Relaxed structures: Cmcm VB(010) on P-3m1 BaMg2As2(0001)

12 cells of VB(010) on 6 of BaMg2As2(0001), with [100] along [11-20]; the film is strained by +1.4% and −4.9% in the plane and +0.7% along its normal. The learned potential PET-MAD placed the film on the substrate, for up to three pairs of terminations. DFT then relaxed up to 6 Å on each side of the interface, with the rest of the substrate held and the rest of the film rigid, and the same atoms of each slab alone.

The interface (36 As, 72 B, 18 Ba, 36 Mg and 72 V atoms), relaxed in r2SCAN+rVV10:
234
Lattice="-8.9361 0 0 2.234 -11.6083 0 0 0 48" pbc="T T F"
Mg -4.473 -10.317 7.266
Mg -0.004 -10.317 7.266
Mg -6.707 -6.447 7.266
Mg -2.239 -6.447 7.266
Mg -4.473 -2.578 7.266
Mg -0.004 -2.578 7.266
As -6.705 -9.028 7.843
As -2.237 -9.028 7.843
As -4.471 -5.159 7.843
As -0.003 -5.159 7.843
As -6.705 -1.29 7.843
As -2.237 -1.29 7.843
Ba -6.7 -11.604 10.04
Ba -2.232 -11.604 10.04
Ba -4.466 -7.734 10.04
Ba 0.002 -7.734 10.04
Ba -6.7 -3.865 10.04
Ba -2.232 -3.865 10.04
As -4.468 -10.319 12.146
As 0 -10.319 12.146
As -6.702 -6.449 12.146
As -2.234 -6.449 12.146
As -4.468 -2.58 12.146
As 0 -2.58 12.146
Mg -6.702 -9.029 12.945
Mg -2.234 -9.029 12.945
Mg -4.468 -5.159 12.945
Mg 0 -5.159 12.945
Mg -6.702 -1.29 12.945
Mg -2.234 -1.29 12.945
Mg -4.468 -10.319 14.842
Mg 0 -10.319 14.842
Mg -6.702 -6.449 14.842
Mg -2.234 -6.449 14.842
Mg -4.468 -2.58 14.842
Mg 0 -2.58 14.842
As -6.702 -9.029 15.64
As -2.234 -9.029 15.64
As -4.468 -5.159 15.64
As 0 -5.159 15.64
As -6.702 -1.29 15.64
As -2.234 -1.29 15.64
Ba -4.468 -7.739 17.758
Ba 0 -7.739 17.758
Ba -6.702 -3.869 17.758
Ba -2.234 -3.869 17.758
Ba -4.468 0 17.758
Ba 0 0 17.758
As -4.468 -10.319 19.875
As 0 -10.319 19.875
As -6.702 -6.449 19.875
As -2.234 -6.449 19.875
As -4.468 -2.58 19.875
As 0 -2.58 19.875
Mg -6.702 -9.029 20.674
Mg -2.234 -9.029 20.674
Mg -4.468 -5.159 20.674
Mg 0 -5.159 20.674
Mg -6.702 -1.29 20.674
Mg -2.234 -1.29 20.674
Mg -4.468 -10.319 22.571
Mg 0 -10.319 22.571
Mg -6.702 -6.449 22.571
Mg -2.234 -6.449 22.571
Mg -4.468 -2.58 22.571
Mg 0 -2.58 22.571
As -6.702 -9.029 23.369
As -2.234 -9.029 23.369
As -4.468 -5.159 23.369
As 0 -5.159 23.369
As -6.702 -1.29 23.369
As -2.234 -1.29 23.369
Ba -6.698 -11.511 25.271
Ba -4.342 -7.679 25.321
Ba -0.126 -7.746 25.323
Ba -6.742 -3.844 25.52
Ba -4.453 -0.102 25.451
Ba -2.259 -3.492 26.739
As -6.729 -6.665 26.807
As -4.288 -10.39 27.353
Mg -5.877 -8.72 28.419
Mg -2.56 -8.876 28.523
Mg 0.486 -5.899 28.528
Mg -2.197 -0.11 28.484
Mg -5.262 -5.759 28.574
As 0.474 -3.097 28.631
As -5.002 -2.973 28.616
Mg -8.135 -0.303 28.589
As 0.175 -8.961 28.728
As -2.442 -6.048 28.653
V -4.193 -10.327 30.341
V 1.675 -10.291 30.426
V -3.989 -7.344 30.449
V -3.795 -4.463 30.422
V -0.945 -4.479 30.394
V -6.829 -4.373 30.414
V -6.647 -1.761 30.387
V -0.712 -1.653 30.418
V -3.748 -1.624 30.379
V -1.238 -10.289 30.494
V -7.072 -7.407 30.459
V -1.053 -7.372 30.462
B -5.611 -8.851 31.054
B -2.652 -8.845 31.112
B -5.445 -5.931 31.077
B 0.505 -5.926 31.106
B -2.292 -3.039 31.15
B -8.046 -0.17 31.051
B -5.087 -0.161 31.119
B -2.103 -0.161 31.091
B 0.321 -8.842 31.23
B -2.454 -5.932 31.228
B -8.261 -3.053 31.233
B -5.242 -3.059 31.24
B -5.706 -10.309 32.021
B -2.766 -10.306 32.083
B 0.242 -10.314 32.112
B -5.537 -7.397 32.051
B -2.554 -7.406 32.122
B 0.425 -7.381 32.126
B -5.343 -4.511 32.102
B -2.37 -4.481 32.138
B 0.589 -4.504 32.1
B -8.142 -1.587 32.081
B -5.17 -1.591 32.109
B -2.202 -1.589 32.085
V -7.098 -8.851 32.802
V -4.149 -8.855 32.786
V -1.17 -8.855 32.821
V -6.928 -5.937 32.785
V -3.964 -5.948 32.817
V -0.968 -5.938 32.828
V -6.752 -3.053 32.828
V -3.767 -3.039 32.831
V -0.799 -3.036 32.826
V -6.574 -0.151 32.79
V -3.589 -0.143 32.802
V -0.597 -0.149 32.793
V -5.724 -10.303 34.437
V -2.748 -10.302 34.444
V -5.538 -7.399 34.443
V 0.232 -10.303 34.452
V -2.564 -7.401 34.456
V 0.42 -7.397 34.457
V -5.352 -4.497 34.459
V -2.375 -4.495 34.464
V 0.602 -4.498 34.461
V -8.146 -1.591 34.452
V -5.168 -1.591 34.458
V -2.188 -1.59 34.453
B -7.122 -8.849 35.146
B -4.143 -8.849 35.146
B -1.164 -8.849 35.146
B -6.936 -5.947 35.146
B -3.957 -5.947 35.146
B -0.978 -5.947 35.146
B -6.749 -3.045 35.146
B -3.771 -3.045 35.146
B -0.792 -3.045 35.146
B -6.563 -0.143 35.146
B -3.584 -0.143 35.146
B -0.606 -0.143 35.146
B -4.237 -10.3 36.142
B -1.258 -10.3 36.142
B 1.721 -10.3 36.142
B -7.029 -7.398 36.142
B -4.05 -7.398 36.142
B -1.072 -7.398 36.142
B -6.843 -4.496 36.142
B -3.864 -4.496 36.142
B -0.886 -4.496 36.142
B -6.657 -1.594 36.142
B -3.678 -1.594 36.142
B -0.699 -1.594 36.142
V -5.632 -8.848 36.832
V -2.653 -8.848 36.832
V 0.325 -8.848 36.832
V -5.446 -5.946 36.832
V -2.467 -5.946 36.832
V 0.512 -5.946 36.832
V -8.238 -3.044 36.832
V -5.26 -3.044 36.832
V -2.281 -3.044 36.832
V -8.052 -0.142 36.832
V -5.073 -0.142 36.832
V -2.095 -0.142 36.832
V -4.235 -10.3 38.456
V -1.257 -10.3 38.456
V 1.722 -10.3 38.456
V -7.028 -7.398 38.456
V -4.049 -7.398 38.456
V -1.071 -7.398 38.456
V -6.842 -4.496 38.456
V -3.863 -4.496 38.456
V -0.884 -4.496 38.456
V -6.656 -1.594 38.456
V -3.677 -1.594 38.456
V -0.698 -1.594 38.456
B -5.632 -8.849 39.168
B -2.654 -8.849 39.168
B 0.325 -8.849 39.168
B -5.446 -5.947 39.168
B -2.467 -5.947 39.168
B 0.511 -5.947 39.168
B -8.239 -3.045 39.168
B -5.26 -3.045 39.168
B -2.281 -3.045 39.168
B -8.053 -0.143 39.168
B -5.074 -0.143 39.168
B -2.095 -0.143 39.168
B -5.725 -10.302 40.158
B -2.746 -10.302 40.158
B 0.232 -10.302 40.158
B -5.539 -7.399 40.158
B -2.56 -7.399 40.158
B 0.418 -7.399 40.158
B -5.353 -4.497 40.158
B -2.374 -4.497 40.158
B 0.605 -4.497 40.158
B -8.145 -1.595 40.158
B -5.167 -1.595 40.158
B -2.188 -1.595 40.158
V -7.122 -8.849 40.768
V -4.143 -8.849 40.768
V -1.164 -8.849 40.768
V -6.935 -5.947 40.768
V -3.957 -5.947 40.768
V -0.978 -5.947 40.768
V -6.749 -3.045 40.768
V -3.771 -3.045 40.768
V -0.792 -3.045 40.768
V -6.563 -0.143 40.768
V -3.584 -0.143 40.768
V -0.606 -0.143 40.768

The strained slab of Cmcm VB(010) alone (72 B and 72 V atoms), relaxed in r2SCAN+rVV10:
144
Lattice="-8.9361 0 0 2.234 -11.6083 0 0 0 24" pbc="T T F"
V -4.239 -10.308 6.824
V -1.261 -10.308 6.824
V 1.718 -10.308 6.824
V -7.032 -7.406 6.824
V -4.053 -7.406 6.824
V -1.075 -7.406 6.824
V -6.846 -4.504 6.824
V -3.867 -4.504 6.824
V -0.888 -4.504 6.824
V -6.66 -1.602 6.824
V -3.681 -1.602 6.824
V -0.702 -1.602 6.824
B -5.635 -8.857 7.474
B -2.657 -8.857 7.474
B 0.322 -8.857 7.474
B -5.449 -5.955 7.474
B -2.471 -5.955 7.474
B 0.508 -5.955 7.474
B -8.242 -3.053 7.474
B -5.263 -3.053 7.474
B -2.284 -3.053 7.474
B -8.056 -0.15 7.474
B -5.077 -0.15 7.474
B -2.098 -0.15 7.474
B -5.729 -10.308 8.451
B -2.75 -10.308 8.451
B 0.229 -10.308 8.451
B -5.542 -7.406 8.451
B -2.564 -7.406 8.451
B 0.415 -7.406 8.451
B -5.356 -4.504 8.451
B -2.377 -4.504 8.451
B 0.601 -4.504 8.451
B -8.149 -1.602 8.451
B -5.17 -1.602 8.451
B -2.191 -1.602 8.451
V -7.125 -8.857 9.162
V -4.146 -8.857 9.162
V -1.167 -8.857 9.162
V -6.939 -5.955 9.162
V -3.96 -5.955 9.162
V -0.981 -5.955 9.162
V -6.753 -3.053 9.162
V -3.774 -3.053 9.162
V -0.795 -3.053 9.162
V -6.566 -0.151 9.162
V -3.588 -0.151 9.162
V -0.609 -0.151 9.162
V -5.729 -10.308 10.812
V -2.75 -10.308 10.812
V 0.229 -10.308 10.812
V -5.542 -7.406 10.812
V -2.564 -7.406 10.812
V 0.415 -7.406 10.812
V -5.356 -4.504 10.812
V -2.377 -4.504 10.812
V 0.601 -4.504 10.812
V -8.149 -1.602 10.812
V -5.17 -1.602 10.812
V -2.191 -1.602 10.812
B -7.125 -8.857 11.503
B -4.146 -8.857 11.503
B -1.167 -8.857 11.503
B -6.939 -5.955 11.503
B -3.96 -5.955 11.503
B -0.981 -5.955 11.503
B -6.752 -3.053 11.503
B -3.774 -3.053 11.503
B -0.795 -3.053 11.503
B -6.566 -0.151 11.503
B -3.587 -0.151 11.503
B -0.609 -0.151 11.503
B -4.24 -10.308 12.499
B -1.261 -10.308 12.499
B 1.718 -10.308 12.499
B -7.032 -7.406 12.499
B -4.053 -7.406 12.499
B -1.075 -7.406 12.499
B -6.846 -4.504 12.499
B -3.867 -4.504 12.499
B -0.889 -4.504 12.499
B -6.66 -1.602 12.499
B -3.681 -1.602 12.499
B -0.702 -1.602 12.499
V -5.635 -8.856 13.189
V -2.656 -8.856 13.189
V 0.322 -8.856 13.189
V -5.449 -5.954 13.189
V -2.47 -5.954 13.189
V 0.509 -5.954 13.189
V -8.241 -3.052 13.189
V -5.263 -3.052 13.189
V -2.284 -3.052 13.189
V -8.055 -0.15 13.189
V -5.076 -0.15 13.189
V -2.098 -0.15 13.189
V -4.238 -10.308 14.813
V -1.26 -10.308 14.813
V 1.719 -10.308 14.813
V -7.031 -7.406 14.813
V -4.052 -7.406 14.813
V -1.073 -7.406 14.813
V -6.845 -4.504 14.813
V -3.866 -4.504 14.813
V -0.887 -4.504 14.813
V -6.659 -1.602 14.813
V -3.68 -1.602 14.813
V -0.701 -1.602 14.813
B -5.635 -8.857 15.525
B -2.657 -8.857 15.525
B 0.322 -8.857 15.525
B -5.449 -5.955 15.525
B -2.47 -5.955 15.525
B 0.508 -5.955 15.525
B -8.242 -3.053 15.525
B -5.263 -3.053 15.525
B -2.284 -3.053 15.525
B -8.056 -0.151 15.525
B -5.077 -0.151 15.525
B -2.098 -0.151 15.525
B -5.728 -10.309 16.515
B -2.749 -10.309 16.515
B 0.229 -10.309 16.515
B -5.542 -7.407 16.515
B -2.563 -7.407 16.515
B 0.415 -7.407 16.515
B -5.356 -4.505 16.515
B -2.377 -4.505 16.515
B 0.602 -4.505 16.515
B -8.148 -1.603 16.515
B -5.17 -1.603 16.515
B -2.191 -1.603 16.515
V -7.125 -8.857 17.125
V -4.146 -8.857 17.125
V -1.167 -8.857 17.125
V -6.938 -5.955 17.125
V -3.96 -5.955 17.125
V -0.981 -5.955 17.125
V -6.752 -3.053 17.125
V -3.774 -3.053 17.125
V -0.795 -3.053 17.125
V -6.566 -0.151 17.125
V -3.587 -0.151 17.125
V -0.609 -0.151 17.125

The interface (36 As, 72 B, 18 Ba, 36 Mg and 72 V atoms), relaxed in r2SCAN+rVV10:
234
Lattice="-8.9361 0 0 2.234 -11.6083 0 0 0 48" pbc="T T F"
Mg -4.473 -10.317 7.006
Mg -0.004 -10.317 7.006
Mg -6.707 -6.447 7.006
Mg -2.239 -6.447 7.006
Mg -4.473 -2.578 7.006
Mg -0.004 -2.578 7.006
As -6.705 -9.028 7.583
As -2.237 -9.028 7.583
As -4.471 -5.159 7.583
As -0.003 -5.159 7.583
As -6.705 -1.29 7.583
As -2.237 -1.29 7.583
Ba -6.7 -11.604 9.78
Ba -2.232 -11.604 9.78
Ba -4.466 -7.734 9.78
Ba 0.002 -7.734 9.78
Ba -6.7 -3.865 9.78
Ba -2.232 -3.865 9.78
As -4.468 -10.319 11.886
As 0 -10.319 11.886
As -6.702 -6.449 11.886
As -2.234 -6.449 11.886
As -4.468 -2.58 11.886
As 0 -2.58 11.886
Mg -6.702 -9.029 12.684
Mg -2.234 -9.029 12.684
Mg -4.468 -5.159 12.684
Mg 0 -5.159 12.684
Mg -6.702 -1.29 12.684
Mg -2.234 -1.29 12.684
Mg -4.468 -10.319 14.582
Mg 0 -10.319 14.582
Mg -6.702 -6.449 14.582
Mg -2.234 -6.449 14.582
Mg -4.468 -2.58 14.582
Mg 0 -2.58 14.582
As -6.702 -9.029 15.38
As -2.234 -9.029 15.38
As -4.468 -5.159 15.38
As 0 -5.159 15.38
As -6.702 -1.29 15.38
As -2.234 -1.29 15.38
Ba -4.468 -7.739 17.497
Ba 0 -7.739 17.497
Ba -6.702 -3.869 17.497
Ba -2.234 -3.869 17.497
Ba -4.468 0 17.497
Ba 0 0 17.497
As -4.468 -10.319 19.615
As 0 -10.319 19.615
As -6.702 -6.449 19.615
As -2.234 -6.449 19.615
As -4.468 -2.58 19.615
As 0 -2.58 19.615
Mg -6.702 -9.029 20.413
Mg -2.234 -9.029 20.413
Mg -4.468 -5.159 20.413
Mg 0 -5.159 20.413
Mg -6.702 -1.29 20.413
Mg -2.234 -1.29 20.413
Mg -4.468 -10.319 22.31
Mg 0 -10.319 22.31
Mg -6.702 -6.449 22.31
Mg -2.234 -6.449 22.31
Mg -4.468 -2.58 22.31
Mg 0 -2.58 22.31
As -6.702 -9.029 23.109
As -2.234 -9.029 23.109
As -4.468 -5.159 23.109
As 0 -5.159 23.109
As -6.702 -1.29 23.109
As -2.234 -1.29 23.109
Ba -6.688 -11.59 25.235
Ba -2.241 -11.578 25.179
Ba -0.015 -7.765 25.209
Ba -6.68 -3.875 25.159
Ba -4.463 -7.751 25.301
Ba -2.28 -3.914 25.251
As 0.021 -10.332 27.141
As -6.751 -6.449 27.076
As -4.47 -2.58 27.079
As -4.477 -10.305 27.26
Mg -6.728 -9.071 28.132
As -2.362 -6.437 28.111
Mg -2.173 -9.219 28.227
Mg -2.602 -1.093 28.25
Mg -4.849 -4.968 28.303
Mg -6.303 -1.095 28.267
Mg 0.155 -5.475 28.379
As 0.032 -2.146 28.587
B -3.262 -6.243 30.089
B -0.009 -3.514 30.152
B -8.781 -0.546 30.168
B -0.418 -9.202 30.311
B -5.967 -3.472 30.339
B -3.032 -3.48 30.33
B -6.357 -9.206 30.41
B -3.385 -9.217 30.365
B -6.153 -6.299 30.355
B -5.772 -0.52 30.43
B -2.83 -0.52 30.444
B -0.187 -6.34 30.482
V -4.94 -10.661 30.582
V -1.818 -7.754 30.708
V 0.99 -10.668 30.76
V -4.793 -7.793 30.839
V 1.188 -7.762 30.843
V -1.617 -4.897 30.838
V -7.35 -1.982 30.808
V -4.39 -2.004 30.77
V -1.45 -2.005 30.77
V -1.986 -10.677 30.874
V -7.542 -4.894 30.915
V -4.61 -4.869 30.972
V -8.782 -0.531 32.444
V -6.354 -9.233 32.536
V -3.381 -9.241 32.532
V -0.4 -9.233 32.52
V -3.191 -6.331 32.464
V -3.006 -3.434 32.542
V -0.026 -3.441 32.464
V -5.793 -0.532 32.539
V -2.822 -0.531 32.549
V -6.172 -6.331 32.559
V -0.207 -6.327 32.573
V -5.98 -3.431 32.552
B -4.965 -10.69 33.161
B -1.982 -10.687 33.186
B 1 -10.688 33.156
B -4.769 -7.788 33.182
B -1.801 -7.785 33.163
B 1.184 -7.788 33.184
B -7.571 -4.879 33.206
B -4.58 -4.886 33.222
B -1.611 -4.883 33.179
B -7.39 -1.976 33.162
B -4.399 -1.979 33.179
B -1.416 -1.982 33.155
B -4.868 -9.244 34.201
B -1.887 -9.234 34.2
B 1.089 -9.24 34.2
B -7.659 -6.336 34.227
B -4.669 -6.339 34.211
B -1.721 -6.337 34.199
B -7.484 -3.428 34.202
B -4.492 -3.424 34.219
B -1.503 -3.428 34.192
B -7.3 -0.527 34.181
B -4.309 -0.532 34.215
B -1.315 -0.53 34.182
V -6.45 -10.691 34.898
V -3.475 -10.688 34.903
V -0.488 -10.688 34.899
V -6.26 -7.792 34.905
V -3.286 -7.79 34.901
V -0.312 -7.788 34.906
V -6.076 -4.881 34.911
V -3.092 -4.881 34.905
V -0.126 -4.883 34.907
V -5.897 -1.975 34.906
V -2.902 -1.978 34.904
V 0.067 -1.977 34.89
V -4.868 -9.236 36.524
V -1.889 -9.236 36.524
V 1.09 -9.236 36.524
V -7.66 -6.334 36.524
V -4.682 -6.334 36.524
V -1.703 -6.334 36.524
V -7.474 -3.432 36.524
V -4.495 -3.432 36.524
V -1.517 -3.432 36.524
V -7.288 -0.53 36.524
V -4.309 -0.53 36.524
V -1.33 -0.53 36.524
B -6.45 -10.688 37.22
B -3.471 -10.688 37.22
B -0.493 -10.688 37.22
B -6.264 -7.785 37.22
B -3.285 -7.785 37.22
B -0.307 -7.785 37.22
B -6.078 -4.883 37.22
B -3.099 -4.883 37.22
B -0.12 -4.883 37.22
B -5.891 -1.981 37.22
B -2.913 -1.981 37.22
B 0.066 -1.981 37.22
B -6.357 -9.237 38.234
B -3.378 -9.237 38.234
B -0.4 -9.237 38.234
B -6.171 -6.335 38.234
B -3.192 -6.335 38.234
B -0.213 -6.335 38.234
B -5.985 -3.433 38.234
B -3.006 -3.433 38.234
B -0.027 -3.433 38.234
B -8.777 -0.531 38.234
B -5.798 -0.531 38.234
B -2.82 -0.531 38.234
V -4.961 -10.688 38.886
V -1.983 -10.688 38.886
V 0.996 -10.688 38.886
V -4.775 -7.786 38.886
V -1.796 -7.786 38.886
V 1.182 -7.786 38.886
V -7.568 -4.884 38.886
V -4.589 -4.884 38.886
V -1.61 -4.884 38.886
V -7.381 -1.982 38.886
V -4.403 -1.982 38.886
V -1.424 -1.982 38.886
V -6.356 -9.237 40.626
V -3.378 -9.237 40.626
V -0.399 -9.237 40.626
V -6.17 -6.335 40.626
V -3.192 -6.335 40.626
V -0.213 -6.335 40.626
V -5.984 -3.433 40.626
V -3.005 -3.433 40.626
V -0.027 -3.433 40.626
V -8.777 -0.531 40.626
V -5.798 -0.531 40.626
V -2.819 -0.531 40.626
B -4.96 -10.69 41.013
B -1.981 -10.69 41.013
B 0.998 -10.69 41.013
B -4.774 -7.788 41.013
B -1.795 -7.788 41.013
B 1.184 -7.788 41.013
B -7.566 -4.886 41.013
B -4.587 -4.886 41.013
B -1.609 -4.886 41.013
B -7.38 -1.984 41.013
B -4.401 -1.984 41.013
B -1.423 -1.984 41.013

The strained slab of Cmcm VB(010) alone (72 B and 72 V atoms), relaxed in r2SCAN+rVV10:
144
Lattice="-8.9361 0 0 2.234 -11.6083 0 0 0 24" pbc="T T F"
B -6.367 -9.242 6.631
B -3.388 -9.242 6.631
B -0.409 -9.242 6.631
B -6.18 -6.34 6.631
B -3.202 -6.34 6.631
B -0.223 -6.34 6.631
B -5.994 -3.438 6.631
B -3.016 -3.438 6.631
B -0.037 -3.438 6.631
B -8.787 -0.536 6.631
B -5.808 -0.536 6.631
B -2.829 -0.536 6.631
V -4.971 -10.693 7.088
V -1.992 -10.693 7.088
V 0.987 -10.693 7.088
V -4.784 -7.791 7.088
V -1.806 -7.791 7.088
V 1.173 -7.791 7.088
V -7.577 -4.889 7.088
V -4.598 -4.889 7.088
V -1.62 -4.889 7.088
V -7.391 -1.987 7.088
V -4.412 -1.987 7.088
V -1.433 -1.987 7.088
V -6.367 -9.242 8.822
V -3.388 -9.242 8.822
V -0.41 -9.242 8.822
V -6.181 -6.34 8.822
V -3.202 -6.34 8.822
V -0.223 -6.34 8.822
V -5.995 -3.438 8.822
V -3.016 -3.438 8.822
V -0.037 -3.438 8.822
V -8.787 -0.536 8.822
V -5.809 -0.536 8.822
V -2.83 -0.536 8.822
B -4.971 -10.693 9.464
B -1.992 -10.693 9.464
B 0.987 -10.693 9.464
B -4.785 -7.791 9.464
B -1.806 -7.791 9.464
B 1.173 -7.791 9.463
B -7.577 -4.889 9.464
B -4.598 -4.889 9.464
B -1.62 -4.889 9.464
B -7.391 -1.987 9.464
B -4.412 -1.987 9.464
B -1.433 -1.987 9.464
B -4.878 -9.242 10.492
B -1.899 -9.242 10.492
B 1.08 -9.242 10.492
B -7.67 -6.34 10.492
B -4.691 -6.34 10.492
B -1.713 -6.34 10.492
B -7.484 -3.438 10.492
B -4.505 -3.438 10.492
B -1.527 -3.438 10.492
B -7.298 -0.536 10.492
B -4.319 -0.536 10.492
B -1.34 -0.536 10.492
V -6.46 -10.693 11.19
V -3.481 -10.693 11.19
V -0.503 -10.693 11.19
V -6.274 -7.791 11.19
V -3.295 -7.791 11.19
V -0.316 -7.791 11.19
V -6.088 -4.889 11.19
V -3.109 -4.889 11.19
V -0.13 -4.889 11.19
V -5.901 -1.987 11.19
V -2.923 -1.987 11.19
V 0.056 -1.987 11.19
V -4.877 -9.242 12.813
V -1.899 -9.242 12.813
V 1.08 -9.242 12.813
V -7.67 -6.34 12.813
V -4.691 -6.34 12.813
V -1.713 -6.34 12.813
V -7.484 -3.438 12.813
V -4.505 -3.438 12.813
V -1.526 -3.438 12.813
V -7.298 -0.535 12.813
V -4.319 -0.535 12.813
V -1.34 -0.535 12.813
B -6.46 -10.693 13.509
B -3.481 -10.693 13.509
B -0.503 -10.693 13.509
B -6.274 -7.791 13.509
B -3.295 -7.791 13.509
B -0.316 -7.791 13.509
B -6.088 -4.889 13.509
B -3.109 -4.889 13.509
B -0.13 -4.889 13.509
B -5.901 -1.987 13.509
B -2.923 -1.987 13.509
B 0.056 -1.987 13.509
B -6.367 -9.243 14.523
B -3.388 -9.243 14.523
B -0.409 -9.243 14.523
B -6.181 -6.341 14.523
B -3.202 -6.341 14.523
B -0.223 -6.341 14.523
B -5.994 -3.439 14.523
B -3.016 -3.439 14.523
B -0.037 -3.439 14.523
B -8.787 -0.537 14.523
B -5.808 -0.537 14.523
B -2.829 -0.537 14.523
V -4.971 -10.694 15.175
V -1.992 -10.694 15.175
V 0.986 -10.694 15.175
V -4.785 -7.792 15.175
V -1.806 -7.792 15.175
V 1.173 -7.792 15.175
V -7.577 -4.89 15.175
V -4.599 -4.89 15.175
V -1.62 -4.89 15.175
V -7.391 -1.988 15.175
V -4.412 -1.988 15.175
V -1.434 -1.988 15.175
V -6.366 -9.243 16.916
V -3.388 -9.243 16.916
V -0.409 -9.243 16.916
V -6.18 -6.341 16.916
V -3.201 -6.341 16.916
V -0.223 -6.341 16.916
V -5.994 -3.439 16.916
V -3.015 -3.439 16.916
V -0.036 -3.439 16.916
V -8.786 -0.537 16.916
V -5.808 -0.537 16.916
V -2.829 -0.537 16.916
B -4.97 -10.696 17.302
B -1.991 -10.696 17.302
B 0.988 -10.696 17.302
B -4.783 -7.794 17.302
B -1.805 -7.794 17.302
B 1.174 -7.794 17.302
B -7.576 -4.892 17.302
B -4.597 -4.892 17.302
B -1.619 -4.892 17.302
B -7.39 -1.99 17.302
B -4.411 -1.99 17.302
B -1.432 -1.99 17.302
